Relaxed point defects in MnCuAs (Pnma)

Each is one defect in a periodic cell, named by the atoms that it adds and removes. Nearby atoms may have rearranged, and its site needn't be the most stable one. Unless it was free, the lattice is the bulk crystal's, which may come from another functional.

One interstitial O atom (As24Cu24Mn24O, net moment 0.1 μB), relaxed in r2SCAN with the lattice free:
73
Lattice="-6.6126 0 7.2199 13.2418 0 0.0169 13.2253 11.5475 -14.4398" pbc="T T T"
As 14.416 10.575 -12.013
As 21.574 10.575 -11.734
O 16.138 10.575 -11.264
Cu 19.171 10.575 -11.235
Cu 12.104 10.575 -11.12
Cu 13.824 8.667 -10.469
Cu 20.698 8.616 -10.449
As 11.451 8.56 -9.894
As 18.266 8.613 -9.879
Mn 9.68 10.575 -9.577
Mn 16.519 10.575 -9.317
Mn 12.968 10.575 -8.521
Mn 19.66 10.575 -8.468
As 8.23 8.602 -8.162
As 14.855 8.675 -8.2
Cu 17.355 8.634 -7.575
Cu 10.671 8.656 -7.592
Cu 15.746 6.738 -6.855
Cu 9.048 10.575 -6.946
Cu 9.175 6.718 -6.783
Cu 15.761 10.575 -6.782
As 11.647 6.729 -6.331
As 18.236 6.683 -6.32
As 11.646 10.575 -6.338
As 18.257 10.575 -6.291
Mn 13.503 4.802 -5.977
Mn 6.86 8.476 -6.021
Mn 13.523 8.654 -5.986
Mn 6.91 4.802 -5.949
Mn 10.182 4.802 -4.896
Mn 16.833 4.802 -4.878
Mn 16.783 8.613 -4.87
Mn 10.281 8.723 -4.846
As 14.954 6.7 -4.553
As 8.359 6.779 -4.494
Cu 12.496 6.709 -4.055
Cu 5.851 6.674 -4.05
Cu 7.454 4.802 -3.234
Cu 14.026 4.802 -3.197
As 4.938 4.802 -2.71
As 11.551 4.802 -2.73
Mn 3.007 2.922 -2.351
Mn 3.007 6.681 -2.351
Mn 9.734 2.841 -2.341
Mn 9.734 6.762 -2.341
Mn 6.381 2.893 -1.29
Mn 12.98 2.905 -1.283
Mn 6.381 6.71 -1.29
Mn 12.98 6.698 -1.283
As 8.243 0.928 -0.98
As 1.618 1.002 -0.942
As 1.623 4.802 -0.911
As 8.247 4.802 -0.934
Cu 4.059 0.947 -0.372
Cu 10.742 0.969 -0.355
Cu 4.103 4.802 -0.416
Cu 10.696 4.802 -0.445
Cu 2.562 2.885 0.437
Cu 9.134 2.865 0.365
As 5.035 2.874 0.889
As 11.623 2.921 0.9
Mn 6.911 0.949 1.234
Mn 0.247 1.127 1.199
Mn 3.669 0.88 2.374
Mn 10.171 0.99 2.35
As 1.746 2.825 2.726
As 8.341 2.903 2.667
Cu -0.762 2.929 3.17
Cu 5.883 2.895 3.165
Cu 0.599 0.936 3.971
Cu 7.473 0.987 3.991
As -1.775 1.043 4.546
As 5.041 0.99 4.561
